Relaxed surfaces of Ge11Hf2Pb2O30 (C2/m)

Miller indices refer to the conventional cell with roughly a = 4.9 Å, b = 42.7 Å, c = 4.5 Å, beta = 90.2°. A slab's termination, or an adsorbate's site, needn't be the most stable one. Unless it was free, the lattice is the bulk crystal's, which may come from another functional.

A (111) slab (44 Ge, 8 Hf, 120 O and 8 Pb atoms), relaxed in r2SCAN+rVV10:
180
Lattice="6.6186 0 0 -1.7798 21.1511 0 0 0 27.9342" pbc="T T F"
O 1.103 11.131 7.144
O -0.239 5.537 7.32
O 0.238 2.958 7.397
O 4.143 2.741 7.609
O 4.176 5.472 7.681
Ge 5.395 3.959 7.765
O 2.168 20.782 7.768
Pb 1.936 5.397 7.903
O 0.075 8.069 7.988
Ge 5.323 6.915 8.156
O -0.16 13.02 8.297
O 3.965 8.045 8.381
O 3.92 10.827 8.421
O 0.077 16.782 8.45
Ge 2.082 10.937 8.485
O 3.741 13.529 8.562
O 3.931 16.852 8.621
O -0.025 19.39 8.679
O 1.769 0.978 8.819
Ge 4.912 12.277 8.773
Hf 3.889 1.228 8.879
Ge -1.252 17.904 8.88
O 4.232 19.385 8.9
Hf 2.102 19.27 8.974
Ge 0.584 2.417 9.112
O 5.996 0.97 9.209
O 1.98 3.66 9.215
Ge -1.147 20.739 9.269
O 2.001 9.396 9.445
O 5.858 3.775 9.526
O 1.818 6.794 9.578
Ge 0.527 8.163 9.74
O 1.613 14.848 9.726
O 5.821 6.697 9.882
Ge 3.864 9.045 9.862
O 1.777 12.027 9.869
Pb 3.765 15.141 9.891
Ge 0.471 13.399 10.035
O 5.714 9.401 10.145
Ge 0.487 16.273 10.158
O 1.858 17.566 10.23
O -0.722 14.83 10.346
O -0.929 12.048 10.389
O 2.053 20.59 10.4
O -0.863 17.607 10.636
O 3.701 2.357 10.738
O 3.498 5.115 10.827
O 0.984 2.319 11.003
Ge 2.346 3.635 11.023
O -0.942 20.548 11.037
O 3.704 10.469 11.148
O 3.634 7.829 11.228
Pb 5.622 5.08 11.26
Ge 2.293 6.478 11.322
O 1.151 5.023 11.485
O 0.968 7.847 11.582
Ge 5.559 10.654 11.601
O 3.513 13.086 11.591
Ge 2.244 11.727 11.683
O 0.921 13.134 11.828
O 3.604 16.248 11.759
O 0.835 10.458 11.881
O 0.913 16.225 12.032
Ge 2.262 17.547 12.023
O 3.521 18.979 11.965
O 5.339 0.67 12.262
Hf -1.006 18.837 12.281
Ge 2.322 20.387 12.313
O 1.079 18.961 12.384
Hf 0.806 0.911 12.504
Ge 4.118 2.06 12.514
O 5.472 3.368 12.546
O 2.887 0.642 12.65
O 2.756 3.339 12.817
O 5.385 6.547 12.842
O 5.499 9.16 12.782
O 2.773 6.502 13.098
Ge 4.07 7.926 13.063
Ge 0.763 8.94 13.088
O 5.372 11.763 13.081
O 5.231 14.562 13.148
Ge 4.042 13.108 13.319
O 2.635 9.126 13.434
Pb 0.75 14.576 13.447
O 2.699 11.742 13.512
Ge 4.06 15.944 13.545
O -1.235 17.278 13.563
O -1.072 20.334 13.698
O 2.878 14.519 13.796
O 2.696 17.228 13.809
O 0.586 2.144 14.126
O 0.405 4.852 14.138
O 2.574 20.188 14.236
O 4.517 2.094 14.372
Ge 5.841 3.427 14.389
O 0.583 7.629 14.422
Pb 2.533 4.796 14.488
O 0.648 10.245 14.5
Ge 5.859 6.263 14.615
O 4.67 4.809 14.786
Ge 2.52 10.432 14.846
O 0.509 12.869 14.836
O 4.529 7.609 14.853
Ge -0.788 11.446 14.871
O 4.516 12.825 15.092
O 0.526 16.033 15.117
O 4.402 10.211 15.153
O 0.395 18.73 15.284
O 4.429 16.004 15.388
Ge -0.836 17.312 15.42
Hf 2.476 18.461 15.431
O 2.203 0.41 15.55
Ge -0.82 20.136 15.621
Hf 4.288 0.534 15.653
O 4.562 18.701 15.672
Ge 1.02 1.824 15.911
O 2.37 3.146 15.902
O 6.38 0.393 15.969
O 2.361 6.237 16.106
O 2.448 8.914 16.054
O 6.296 3.124 16.175
O -0.23 6.286 16.343
Ge 1.038 7.644 16.251
Ge 4.342 8.718 16.333
O 2.314 11.524 16.353
O 2.131 14.349 16.45
Ge 0.989 12.893 16.612
O -0.352 11.542 16.707
Pb 4.279 14.291 16.674
O -0.422 8.903 16.786
Ge 0.936 15.737 16.911
O 2.298 17.052 16.931
O 2.445 19.974 16.897
O -0.216 14.256 17.108
O -0.419 17.014 17.197
O 4.145 1.764 17.298
O 4.211 7.324 17.545
O -0.551 19.932 17.535
O 4.004 4.542 17.588
O 1.424 1.805 17.704
Ge 2.796 3.099 17.776
O 4.187 9.971 17.789
Ge 2.812 5.973 17.899
Pb 6.136 4.231 18.043
O 1.505 7.344 18.065
Ge -0.581 10.326 18.072
O 4.08 12.674 18.052
O 1.67 4.524 18.208
Ge 2.755 11.208 18.194
O 1.464 12.577 18.356
O 4.043 15.597 18.408
O 1.281 9.976 18.489
O 1.302 15.711 18.719
O 3.905 18.402 18.725
Ge 2.65 19.783 18.666
Ge 2.698 16.955 18.823
Hf 1.181 0.102 18.96
O 3.889 21.137 19.034
Ge 4.534 1.468 19.054
Hf -0.607 18.143 19.055
O 1.513 18.393 19.115
Ge 4.989 7.095 19.161
O 5.969 2.52 19.314
O 1.527 21.133 19.255
O -0.459 5.843 19.372
Ge 1.2 8.435 19.45
O 3.205 2.59 19.484
O -0.638 8.545 19.513
O 3.442 6.351 19.638
O -0.683 11.327 19.553
Ge 4.578 12.456 19.778
O 3.207 11.302 19.946
Pb 1.346 13.975 20.032
Ge 4.506 15.412 20.17
O -0.665 19.741 20.166
O -0.894 13.9 20.254
O -0.861 16.631 20.325
O 3.045 16.413 20.537
O 3.521 13.835 20.614
O 2.18 8.24 20.791

A (041) slab (33 Ge, 6 Hf, 90 O and 6 Pb atoms), relaxed in r2SCAN+rVV10 with the first 52 atoms held:
135
Lattice="4.8401 0 0 -2.3647 22.9156 0 0 0 27.8527" pbc="T T F"
O -0.957 10.964 11.627
O 0.732 4.951 11.679
Pb 2.323 7.942 11.664
Ge 2.337 14.139 11.863
O 1.466 0.413 12.046
O 0.791 17.315 12.099
Pb 2.351 20.336 12.062
O 3.174 6.002 12.206
O 1.577 12.44 12.196
Ge 2.309 4.328 12.563
O -1.625 18.389 12.554
O 3.892 1.662 12.748
O 0.542 7.478 12.791
O -0.984 13.662 12.985
Ge 2.337 16.765 12.979
O 1.472 2.752 13.212
Ge -0.111 5.764 13.174
O 0.57 19.847 13.178
Hf -0.097 11.813 13.31
O 1.577 15.078 13.318
O 3.187 8.939 13.408
Ge 2.296 1.053 13.607
O 3.886 4.123 13.625
Ge -0.083 18.126 13.559
O -1.638 21.292 13.836
O 0.763 10.011 13.866
O 1.445 5.232 14.016
O -0.957 16.512 13.987
Ge -0.124 2.555 14.246
O 0.76 22.4 14.228
Ge -0.111 8.397 14.294
O 1.459 17.585 14.445
O 3.07 11.445 14.535
Hf -0.097 14.711 14.543
O 0.699 0.856 14.641
O 4.076 6.677 14.674
Ge -0.083 20.76 14.679
Ge 2.309 9.759 14.873
O 0.79 12.862 14.868
O 3.119 1.946 15.105
O -0.736 19.046 15.062
O 1.431 8.134 15.299
Ge 2.337 22.196 15.29
O 1.472 20.522 15.646
O 3.07 14.083 15.657
O 0.705 3.195 15.806
Pb 2.296 6.187 15.791
O 3.855 9.208 15.754
Ge 2.309 12.384 15.99
O 0.763 15.56 16.226
Pb 2.323 18.581 16.189
O -0.926 21.573 16.173
O -0.864 12.216 7.077
Pb 3.104 10.104 7.163
O 0.853 6.559 7.611
O 1.642 16.743 7.753
O 3.218 7.523 7.863
O 1.314 13.901 7.88
O -1.87 19.621 7.924
O 0.335 9.331 8.431
Ge 2.067 18.24 8.538
Ge 2.264 6.186 8.646
Hf -0.393 13.076 8.648
O 3.8 3.378 8.723
Ge 2.01 15.234 8.667
Ge -0.1 7.548 8.822
O 0.406 21.493 8.849
O -1.079 15.305 8.887
Ge -0.575 20.095 9.048
O 1.49 4.47 9.101
O 0.461 18.616 9.217
O 3.273 10.966 9.257
O 3.883 5.877 9.549
O 0.706 0.087 9.736
Ge 2.41 2.899 9.711
O 0.788 11.788 9.687
O 1.4 7.122 9.949
O 2.945 17.854 9.959
O 3.181 1.211 10.084
Ge -0.112 4.308 10.051
Ge -0.098 10.13 10.083
O 1.146 15.258 10.266
O -0.839 8.469 10.405
O 3.001 13.281 10.375
Hf -0.337 16.673 10.413
Ge -0.079 22.542 10.352
O 0.762 2.592 10.476
Ge 2.32 11.518 10.723
O -0.904 20.53 10.738
Ge -0.061 0.992 11.132
O 3.197 3.683 11.121
O 1.457 9.896 11.064
O 1.37 22.123 11.427
O -1.631 15.801 11.622
O 3.213 4.313 16.408
O 1.545 10.692 16.358
Ge 2.273 2.665 16.682
O -1.632 16.656 16.729
O 1.463 22.819 16.739
O 0.634 5.738 16.982
Ge 2.322 15.043 17.126
O -1.077 11.99 17.151
O 1.421 0.998 17.348
O 0.612 18.092 17.414
Ge -0.093 3.989 17.474
O 1.583 13.343 17.463
Hf -0.287 10.097 17.569
O 3.858 2.372 17.744
O 3.204 7.056 17.81
O 0.698 8.306 17.808
Ge -0.095 16.397 17.763
Ge -0.076 22.267 17.802
O -1.606 19.478 17.858
Ge 4.608 0.751 18.131
O 1.454 3.374 18.15
O -1.018 14.785 18.184
O 0.766 20.668 18.325
Ge 0.002 6.531 18.488
Hf 0 12.97 18.628
O 1.423 15.775 18.612
Ge 2.147 8.118 18.802
O -1.672 22.076 18.767
O 4.265 4.927 18.966
O 3.144 9.486 18.953
O 0.516 11.164 19.023
Ge -0.11 19.046 18.954
O 3.231 0.229 19.131
Ge 2.4 20.402 19.184
O -0.678 17.288 19.319
O 1.185 6.994 19.796
O 1.426 18.96 19.912
O -1.074 19.924 20.228
O 0.944 13.863 20.422
Pb 2.24 16.9 20.447
O -0.321 13.612 20.674

A (061) slab (33 Ge, 6 Hf, 90 O and 6 Pb atoms), relaxed in r2SCAN+rVV10:
135
Lattice="4.8401 0 0 -2.3371 25.0136 0 0 0 25.9552" pbc="T T F"
O 1.769 6.685 7.175
O 2.732 9.877 7.335
O -0.43 14.968 7.277
O 0.935 1.592 7.499
O 0.442 18.114 7.456
O 3.322 3.06 7.662
Ge 2.515 8.191 7.85
O 0.713 11.695 7.9
Ge 0.239 16.443 7.933
Pb 2.433 4.885 8.05
O 1.331 23.077 8.209
O 4.011 7.529 8.367
Hf -0.241 13.295 8.374
O 1.763 15.81 8.517
Ge 1.982 0.684 8.584
O -1.586 19.633 8.569
O -1.014 24.034 8.672
Ge -0.195 2.335 8.751
Ge 1.932 10.715 8.772
O 3.705 0.667 8.912
O 0.613 4.066 8.874
O 2.995 12.292 8.973
Ge -0.06 18.902 9.058
O 0.825 20.612 9.107
Ge 0.04 22.238 9.098
O 1.478 8.888 9.163
O -0.635 17.084 9.42
Ge 2.336 23.58 9.647
O -1.624 21.923 9.747
O 3.298 5.41 9.883
O 1.263 1.56 9.956
O 0.843 13.659 9.975
O 1.455 18.513 10.132
Ge 2.428 20.114 10.103
Hf -0.159 8 10.197
O -0.875 9.854 10.222
O 3.956 2.903 10.439
O 0.885 6.187 10.44
O 3.33 14.488 10.426
Pb 2.364 16.561 10.36
Ge -0.05 4.559 10.602
O 1.544 11.206 10.584
O 0.758 22.986 10.585
Ge 2.367 12.856 10.704
O -0.865 19.484 10.942
O -1.685 24.124 11.264
O 3.081 7.473 11.418
O 1.474 4.079 11.526
Ge 2.352 5.759 11.494
O 0.644 15.851 11.507
O -0.938 12.46 11.637
Ge -0.063 14.13 11.575
Pb 2.338 2.122 11.738
O 1.547 20.647 11.789
O 3.119 0.121 11.902
Hf -0.072 10.565 11.869
O 0.822 8.738 11.959
O 3.909 5.041 12.199
Ge -0.108 23.365 12.181
O 1.502 13.416 12.295
O 3.235 17.141 12.315
O -0.918 21.714 12.43
Ge -0.054 19.931 12.522
O 0.489 1.505 12.762
O 0.791 18.23 12.85
O 3.046 9.894 12.899
Ge 2.317 24.738 12.858
Ge 2.309 8.13 12.978
O 1.573 6.365 13.056
Ge -0.035 16.535 13.097
O 1.491 23.042 13.105
O -0.71 14.754 13.193
Ge 2.336 21.342 13.433
O -1.64 19.558 13.525
O -0.954 24.132 13.64
O 3.117 2.843 13.66
O 0.71 11.218 13.756
Ge 2.39 17.907 13.774
O 3.796 7.521 13.996
Hf -0.149 5.694 14.087
O 1.5 16.138 14.053
Pb 2.28 14.137 14.217
O 0.735 20.626 14.166
O 0.717 3.799 14.318
O 3.975 0.408 14.448
Ge -0.158 2.129 14.38
O 3.145 12.18 14.429
O 1.538 8.786 14.537
Ge 2.266 10.5 14.461
O -0.873 17.148 14.691
O -1.693 21.789 15.013
Ge 2.252 3.403 15.252
O 3.075 5.053 15.371
Ge -0.171 11.7 15.353
O 1.523 18.287 15.37
O 1.289 1.771 15.529
O 3.734 10.072 15.515
O 0.663 13.356 15.516
Pb -0.083 24.711 15.596
O 0.654 6.405 15.733
Hf -0.062 8.259 15.758
O 0.827 22.76 15.823
Ge -0.147 21.159 15.852
O 3.776 2.6 15.98
O 3.356 14.699 15.999
O 1.321 10.849 16.072
O -0.934 19.35 16.208
Ge -0.054 17.693 16.308
O -1.923 24.188 16.535
O 3.141 7.371 16.792
O 1.457 20.66 16.848
Ge 2.242 19.035 16.857
Ge 2.342 22.371 16.897
O 1.624 3.967 16.982
O 0.914 15.592 17.043
O -0.834 12.193 17.081
Ge 2.687 5.544 17.184
Ge -0.026 13.924 17.204
O -1.544 17.239 17.283
O 2.856 0.449 17.438
Ge 2.637 15.575 17.371
O -0.972 21.64 17.386
Hf 0.02 2.964 17.581
O 0.608 8.73 17.589
O 0.951 18.196 17.746
Pb 2.186 11.374 17.905
Ge 2.043 24.829 18.022
O 3.906 4.564 18.055
Ge 2.104 8.068 18.106
O 1.297 13.199 18.293
O -1.156 14.667 18.456
O 1.84 23.159 18.499
O 1.886 6.382 18.621
O 0.208 1.291 18.679
O 2.85 9.574 18.78

A (13-1) slab (44 Ge, 8 Hf, 120 O and 8 Pb atoms), relaxed in r2SCAN+rVV10:
180
Lattice="6.578 0 0 -1.2666 21.6605 0 0 0 27.7526" pbc="T T F"
O 1.89 8.462 7.444
O 4.479 5.512 7.53
O 1.457 19.812 7.484
O 0.081 3.871 7.888
O 4.814 8.301 7.937
O 3.517 18.196 7.958
O 2.757 0.919 8.052
Ge 0.31 8.462 8.199
O -0.348 15.152 8.153
O 3.018 3.609 8.445
Ge 4.929 3.999 8.411
Ge 3.312 9.556 8.393
O 2 10.806 8.403
Ge 1.799 18.319 8.405
O -0.107 17.946 8.471
O 0.051 6.772 8.629
O 1.846 13.561 8.609
O 4.665 10.688 8.712
Pb 1.527 5.116 8.752
Hf 4.892 19.291 8.798
Ge 1.629 20.986 8.834
O 3.675 20.976 8.777
Ge 4.72 6.653 8.904
O 4.886 2.273 9.084
Ge 0.099 13.692 9.121
O -0.356 20.941 9.087
O 4.825 13.287 9.229
O 1.793 16.6 9.158
Ge 2.968 2.012 9.437
O 2.925 6.709 9.39
Pb 3.254 14.883 9.374
Ge -0.06 16.365 9.452
Hf 6.182 0.729 9.574
O 0.229 9.358 9.702
O 1.146 2.124 9.926
O 5.012 5.014 9.921
O 4.674 16.445 9.933
O 1.803 19.322 9.946
O 0.135 11.994 9.975
O 2.832 9.197 10.115
Ge 1.542 10.774 10.133
Ge 4.818 11.648 10.21
O 3.15 0.396 10.483
O 4.913 7.594 10.626
O 0.234 14.774 10.573
O 2.963 11.834 10.68
O 1.013 4.727 10.79
O 4.642 19.04 10.766
O 3.093 3.007 11.13
Ge 3.064 7.7 11.109
O 0.029 17.333 11.15
O 1.135 7.445 11.31
O 5.914 0.116 11.435
Ge -0.275 8.694 11.368
O 2.84 14.456 11.448
O 5.049 10.142 11.482
Ge 1.276 3.044 11.561
Ge 4.811 17.347 11.619
O 5.993 2.781 11.803
O 1.055 10.084 11.842
O 4.886 12.731 11.848
Pb 4.55 4.441 11.933
O 2.961 17.142 11.861
Hf 1.493 18.606 11.853
O 3.054 6.048 11.976
O 0.148 20.19 12.128
Ge 1.234 5.834 12.287
Ge 3.086 12.796 12.274
O 2.857 20.097 12.427
Ge 4.798 20.104 12.361
Hf 2.815 0.028 12.502
O 1.258 12.579 12.55
O 1.326 1.471 12.596
Pb -0.239 14.158 12.575
O 4.878 15.789 12.63
O 6.007 5.911 12.659
O 3.263 8.568 12.77
Ge 6.083 1.263 12.937
Ge 3.049 15.576 12.911
O 1.457 4.148 13.09
O 4.234 1.348 13.232
O 5.853 8.49 13.158
O 1.211 15.653 13.24
O 4.919 18.434 13.157
Ge 4.556 9.953 13.275
O 3.16 11.196 13.272
Ge 1.274 10.924 13.493
O 3.288 13.919 13.771
O 4.917 21.269 13.817
O 1.362 6.822 13.899
O -0.599 11.068 13.853
O 1.157 18.282 13.936
O 4.052 3.971 13.981
Ge 6.067 6.966 14.26
O 6.13 2.238 14.513
O 4.181 6.694 14.481
Ge 2.785 7.937 14.477
O 3.106 16.542 14.521
O 1.488 9.401 14.594
O 1.155 21.117 14.596
O -0.694 13.742 14.663
Ge 4.291 2.315 14.842
Ge 1.257 16.628 14.816
O 4.078 9.322 14.982
O 2.462 2.101 15.122
O 1.334 11.979 15.094
Pb 1.002 3.732 15.177
O 6.083 5.311 15.203
O -0.563 16.42 15.156
Hf 4.526 17.863 15.251
O 3.217 19.454 15.326
Ge 1.276 19.447 15.392
Ge 4.255 5.095 15.479
Ge -0.471 12.057 15.466
O -0.652 19.361 15.624
O 4.286 11.842 15.777
Pb 2.791 13.449 15.82
O 4.379 0.749 15.891
O 2.455 5.159 15.904
O -0.292 7.807 15.911
Hf 4.582 20.945 15.9
O 1.348 15.109 15.95
Ge 2.53 0.543 16.133
Ge -0.513 14.847 16.192
O 4.501 3.435 16.305
O 2.292 7.748 16.271
O 1.426 17.775 16.318
Ge 1.038 9.197 16.385
O -0.372 10.446 16.443
O 0.734 0.557 16.602
Ge 4.277 10.191 16.643
O 4.248 14.884 16.623
O -0.25 13.163 16.962
O 1.433 20.511 16.986
O 4.377 6.056 17.073
O 2.428 10.297 17.126
O 0.528 3.116 17.18
O 4.191 17.494 17.269
Ge 2.523 6.243 17.543
Ge 5.799 7.117 17.619
O 4.509 8.694 17.638
O 2.667 1.445 17.819
O 0.627 5.896 17.777
O 2.329 12.877 17.832
O -0.383 15.766 17.827
O 4.272 20.23 17.807
O 0.534 8.533 18.051
Hf 1.158 17.161 18.179
Ge 0.823 1.526 18.3
Ge 4.373 15.878 18.316
Pb 4.087 3.007 18.378
O 4.416 11.182 18.363
O 2.516 4.603 18.523
O 5.548 1.29 18.594
Ge 0.664 4.199 18.632
O 2.455 15.618 18.669
O -0.148 18.61 18.666
Ge 2.621 11.238 18.848
Ge 4.445 18.565 18.919
O 2.676 7.203 19.041
Pb 5.814 12.775 19.001
O 2.399 18.575 18.975
Hf 1.182 20.26 18.955
O 5.495 4.329 19.144
O 0.711 11.119 19.123
O 5.341 7.084 19.35
Ge 2.412 13.892 19.342
O 4.323 14.281 19.308
Ge 4.275 21.232 19.347
O -0.397 21.605 19.282
Ge 4.028 8.334 19.36
O 1.111 2.739 19.599
Ge 0.453 9.429 19.553
O 4.584 16.971 19.701
O 2.527 9.59 19.815
O 2.557 21.355 19.795
O 0.682 14.019 19.865
O 2.862 12.379 20.223
O 5.451 9.429 20.309
O 4.617 19.739 20.268

A (010) slab (11 Ge, 2 Hf, 30 O and 2 Pb atoms), relaxed in r2SCAN+rVV10:
45
Lattice="4.4846 0 0 -0.0298 4.84 0 0 0 34.903" pbc="T T F"
O 3.314 1.072 7.412
O 1.141 3.768 7.412
Ge 2.227 2.42 7.953
Ge 0 0 8.566
O 1.051 1.504 8.952
O 3.404 3.336 8.952
O 3.488 0.88 10.073
O 0.967 3.96 10.073
Ge -0.015 2.42 10.284
Pb 2.242 0 11.65
O 1.014 1.771 11.69
O 3.441 3.069 11.69
Ge -0.015 2.42 13.129
O 3.452 0.871 13.266
O 1.003 3.969 13.266
O 1.017 1.552 14.439
O 3.438 3.288 14.439
Ge 0 0 14.596
Hf 2.227 2.42 15.879
O 3.508 0.755 16.017
O 0.946 4.085 16.017
Ge 0 0 17.451
O 1.209 1.526 17.451
O 3.246 3.314 17.451
O 3.508 0.755 18.885
O 0.946 4.085 18.885
Hf 2.227 2.42 19.024
Ge 0 0 20.307
O 1.017 1.552 20.464
O 3.438 3.288 20.464
O 3.452 0.871 21.637
O 1.003 3.969 21.637
Ge -0.015 2.42 21.774
O 1.014 1.771 23.212
O 3.441 3.069 23.212
Pb 2.242 0 23.253
Ge -0.015 2.42 24.619
O 3.488 0.88 24.83
O 0.967 3.96 24.83
O 1.051 1.504 25.951
O 3.404 3.336 25.951
Ge 0 0 26.337
Ge 2.227 2.42 26.95
O 3.314 1.072 27.49
O 1.141 3.768 27.49

A (111) slab (66 Ge, 12 Hf, 180 O and 12 Pb atoms), relaxed in r2SCAN+rVV10 with the first 90 atoms held:
270
Lattice="6.6186 0 0 -1.7798 21.1511 0 0 0 34.4734" pbc="T T F"
O 0.56 2.129 14.039
O 0.395 4.884 14.105
Ge 5.84 3.43 14.303
O 2.572 20.239 14.253
O 4.503 2.103 14.363
Pb 2.531 4.873 14.415
O 0.558 7.628 14.423
Ge 5.84 6.283 14.525
O 0.66 10.238 14.506
O 4.667 4.836 14.724
O 4.504 7.596 14.834
Ge 2.531 10.436 14.848
Ge -0.778 11.406 14.923
O 0.524 12.813 14.895
O 0.564 15.978 15.118
O 4.402 10.187 15.155
O 4.538 12.791 15.169
O 0.439 18.721 15.292
O 4.498 15.953 15.438
Ge -0.778 17.29 15.381
O 2.219 0.427 15.514
Hf 2.531 18.564 15.48
Ge -0.778 20.134 15.602
Hf 4.311 0.553 15.724
O 4.623 18.69 15.689
Ge 1.002 1.827 15.823
O 2.343 3.164 15.766
O 6.403 0.397 15.912
O 2.304 6.326 16.035
O 2.44 8.93 16.049
O 6.278 3.139 16.086
O -0.301 6.304 16.309
Ge 1.002 7.712 16.281
Ge 4.311 8.682 16.356
O 2.338 11.521 16.37
O 2.175 14.282 16.48
O -0.437 8.879 16.698
Ge 1.002 12.834 16.679
O -0.335 11.489 16.781
Pb 4.311 14.244 16.789
O 2.339 17.014 16.841
Ge 1.002 15.688 16.901
O 2.49 20.029 16.951
O -0.172 14.233 17.099
O -0.336 16.989 17.165
O 4.119 1.874 17.309
O 3.955 4.629 17.374
O -0.487 19.985 17.522
O 1.444 1.849 17.632
Ge 2.781 3.175 17.573
Pb 6.091 4.619 17.685
O 4.118 7.374 17.692
Ge 2.781 6.029 17.794
O 4.22 9.984 17.776
O 1.608 4.581 17.993
O 1.445 7.342 18.103
Ge -0.528 10.181 18.117
Ge 2.781 11.151 18.193
O 4.084 12.558 18.164
O 1.343 9.933 18.424
O 1.479 12.537 18.438
O 4.123 15.724 18.387
O 3.999 18.466 18.562
O 1.44 15.699 18.708
Ge 2.781 17.036 18.65
Hf -0.528 18.31 18.749
O 5.779 0.173 18.784
Ge 2.781 19.88 18.872
Hf 1.252 0.299 18.994
O 5.903 2.91 19.036
O 1.564 18.435 18.959
Ge 4.561 1.573 19.093
O 3.344 0.142 19.181
O 5.864 6.072 19.305
O -0.619 8.676 19.319
O 3.219 2.885 19.356
O 3.259 6.05 19.579
Ge 4.561 7.457 19.55
Ge 1.252 8.427 19.626
O -0.721 11.267 19.64
O -0.884 14.027 19.75
Ge 4.561 12.58 19.949
O 3.123 8.625 19.967
O 3.225 11.235 20.051
Pb 1.252 13.99 20.058
O -0.72 16.759 20.111
Ge 4.561 15.433 20.17
O -0.569 19.775 20.221
O 3.388 13.979 20.369
O 3.223 16.734 20.434
O 1.14 11.167 7.126
O -0.246 5.535 7.304
O 0.224 2.946 7.375
O 4.132 2.727 7.602
Ge 5.383 3.951 7.744
O 4.173 5.47 7.66
O 2.164 20.757 7.774
Pb 1.931 5.391 7.871
O 0.063 8.086 7.966
Ge 5.317 6.922 8.13
O -0.146 13.017 8.314
O 3.962 8.054 8.36
O 3.93 10.825 8.442
Ge 2.088 10.959 8.486
O 0.113 16.776 8.481
O 3.754 13.527 8.595
O 3.957 16.788 8.659
O -0.036 19.366 8.669
O 1.759 0.957 8.802
Ge 4.925 12.279 8.789
Hf 3.88 1.211 8.873
Ge -1.249 17.868 8.895
O 4.22 19.344 8.895
Hf 2.085 19.245 8.984
Ge 0.578 2.401 9.087
O 5.988 0.95 9.192
O 1.967 3.655 9.191
Ge -1.163 20.713 9.245
O 2 9.411 9.431
O 5.847 3.763 9.502
O 1.805 6.808 9.54
Ge 0.519 8.183 9.718
Ge 3.871 9.071 9.834
O 1.63 14.839 9.756
O 5.813 6.71 9.857
O 1.79 12.034 9.884
Pb 3.778 15.105 9.975
O 5.716 9.419 10.139
Ge 0.482 13.399 10.055
Ge 0.513 16.267 10.198
O 1.882 17.559 10.275
O -0.922 12.058 10.41
O -0.7 14.824 10.378
O 2.043 20.57 10.402
O 3.685 2.349 10.725
O -0.851 17.589 10.651
O 3.486 5.124 10.791
O 0.973 2.314 10.979
Ge 2.336 3.634 10.997
O -0.956 20.512 11.013
Pb 5.612 5.084 11.209
O 3.624 7.853 11.196
O 3.708 10.482 11.158
Ge 2.286 6.493 11.272
O 1.143 5.033 11.453
O 0.962 7.858 11.561
Ge 5.562 10.67 11.619
O 3.529 13.095 11.633
Ge 2.265 11.73 11.697
O 0.935 13.121 11.849
O 3.618 16.24 11.822
O 0.838 10.463 11.889
O 3.521 18.978 12.001
O 0.931 16.205 12.072
Ge 2.27 17.535 12.082
O 5.32 0.669 12.244
Hf -1.01 18.816 12.285
Ge 2.312 20.386 12.322
O 1.079 18.954 12.412
Hf 0.789 0.879 12.454
Ge 4.089 2.054 12.514
O 5.447 3.377 12.495
O 2.866 0.639 12.627
O 2.746 3.364 12.79
O 5.365 6.574 12.78
O 5.496 9.168 12.778
O 2.758 6.535 13.05
Ge 4.056 7.956 13.031
Ge 0.762 8.943 13.082
O 5.381 11.758 13.121
O 5.235 14.546 13.189
O 2.629 9.13 13.427
Ge 4.06 13.099 13.379
O 2.71 11.743 13.531
Pb 0.752 14.525 13.485
Ge 4.053 15.927 13.621
O -1.216 17.256 13.573
O -1.059 20.32 13.686
O 2.882 14.498 13.846
O 2.724 17.246 13.873
O 1.059 1.617 20.601
O 0.901 4.365 20.627
O 3.062 19.694 20.787
O 4.999 1.607 20.9
Ge 6.349 2.936 20.852
O 1.073 7.12 20.942
Pb 3.031 4.338 20.988
O 1.154 9.733 21.047
Ge -0.277 5.764 21.095
O 5.166 4.317 21.285
O 5.021 7.105 21.353
Ge 3.021 9.92 21.391
Ge -0.273 10.907 21.442
O 1.025 12.328 21.424
O 4.906 9.695 21.695
O 5.037 12.289 21.694
O 1.037 15.499 21.684
O 0.917 18.224 21.847
O 4.955 15.486 21.979
Ge -0.306 16.809 21.959
Hf 2.994 17.984 22.02
O 0.924 21.06 22.062
Hf 4.792 0.046 22.189
O 5.081 18.194 22.229
Ge -0.309 19.628 22.152
Ge 1.513 1.328 22.391
O 2.852 2.658 22.401
O -1.518 21.036 22.472
O 2.848 5.742 22.624
O 2.945 8.4 22.584
O 0.165 2.623 22.651
O 0.254 5.768 22.84
Ge 1.518 7.133 22.777
Ge 4.84 8.193 22.854
O 2.821 11.005 22.913
O 2.64 13.83 23.021
Ge 1.497 12.37 23.202
O 0.075 8.381 23.315
O 0.159 11.01 23.277
Pb 4.789 13.779 23.265
Ge 1.447 15.229 23.477
O 2.81 16.549 23.495
O 2.959 19.502 23.46
O 0.297 13.739 23.683
O 0.098 16.514 23.749
O 4.634 1.274 23.822
O 4.483 4.039 24.095
O 4.705 6.805 24.064
O -0.04 19.444 24.071
O 1.901 1.304 24.198
Ge 3.27 2.596 24.275
O 4.686 9.444 24.334
Ge 3.301 5.464 24.419
Pb 0.005 3.758 24.498
O 1.993 6.829 24.589
Ge -0.088 9.792 24.639
O 4.589 12.153 24.617
O 2.153 4.023 24.718
Ge 3.264 10.68 24.756
O 1.978 12.055 24.933
O 1.783 9.452 25.042
O 4.555 15.1 24.972
Ge 3.166 19.301 25.228
O 1.816 15.208 25.283
O 4.413 17.913 25.282
Ge 3.205 16.462 25.386
Hf -0.082 20.769 25.489
Ge 5.032 0.995 25.579
Hf -0.097 17.652 25.601
O 4.401 20.67 25.579
Ge 5.476 6.584 25.685
O 2.024 17.906 25.672
O -0.174 2.075 25.814
O 2.039 20.648 25.804
O 0.029 5.335 25.878
O 3.67 2.087 25.993
Ge 1.695 7.904 25.987
O -0.147 8.038 26.032
O -0.179 10.809 26.113
O 3.929 5.846 26.159
Ge 5.084 11.941 26.343
O 3.72 10.777 26.508
Pb 1.852 13.472 26.602
Ge 5.018 14.912 26.73
O -0.16 19.257 26.699
O -0.39 13.393 26.813
O -0.349 16.136 26.871
O 3.559 15.917 27.098
O 4.029 13.328 27.169
O 2.643 7.696 27.347
